Relaxed surfaces of Ag2CdSiO4 (I-4)

Miller indices refer to the conventional cell with roughly a = 5.9 Å, c = 6.4 Å. A slab's termination, or an adsorbate's site, needn't be the most stable one. Unless it was free, the lattice is the bulk crystal's, which may come from another functional.

A (001) slab (16 Ag, 8 Cd, 32 O and 8 Si atoms), relaxed in r2SCAN with the first 20 atoms held:
64
Lattice="8.2559 0 0 0 8.2559 0 0 0 26.8843" pbc="T T F"
Si 2.064 2.064 11.882
Ag 6.192 2.064 11.882
Ag 2.064 6.192 11.882
Si 6.192 6.192 11.882
O 3.398 1.977 12.832
O 0.729 2.151 12.832
O 7.526 6.105 12.832
O 4.857 6.279 12.832
Ag 0 0 13.442
Cd 4.128 0 13.442
Cd 0 4.128 13.442
Ag 4.128 4.128 13.442
O 6.105 0.729 14.052
O 6.279 3.398 14.052
O 1.977 4.857 14.052
O 2.151 7.526 14.052
Ag 2.064 2.064 15.003
Si 6.192 2.064 15.003
Si 2.064 6.192 15.003
Ag 6.192 6.192 15.003
Ag 0 0 7.496
O 5.899 0.936 7.45
O 2.357 7.32 7.45
Cd 4.128 0 7.56
O 5.864 3.637 8.026
O 2.392 4.619 8.026
Ag 1.035 3.075 8.364
Ag 7.221 5.181 8.364
Si 6.152 2.139 8.572
Si 2.104 6.117 8.572
O 7.716 1.804 9.035
O 0.54 6.451 9.035
O 5.115 1.987 9.846
Cd 4.128 4.128 9.802
O 3.141 6.269 9.846
Ag 4.128 0 10.393
Cd 0 0 10.465
Ag 0 4.128 10.703
O 1.94 0.708 10.963
O 2.157 3.432 10.959
O 6.099 4.824 10.959
O 6.316 7.548 10.963
O 7.558 1.956 15.918
O 4.827 2.127 15.914
O 3.429 6.129 15.914
O 0.698 6.3 15.918
Ag 4.128 0 16.228
Ag 0 4.128 16.351
Cd 4.128 4.128 16.53
Cd 0 0 16.736
O 2.17 3.105 17.069
O 6.086 5.151 17.069
O 1.901 0.515 17.759
O 6.355 7.741 17.759
Si 2.098 2.044 18.331
Si 6.158 6.212 18.331
Ag 5.163 1.028 18.614
Ag 3.093 7.227 18.614
O 3.487 2.172 19.219
Cd 0 4.128 19.239
O 4.769 6.084 19.219
O 0.829 2.354 19.298
O 7.427 5.902 19.298
Ag 4.128 4.128 19.392
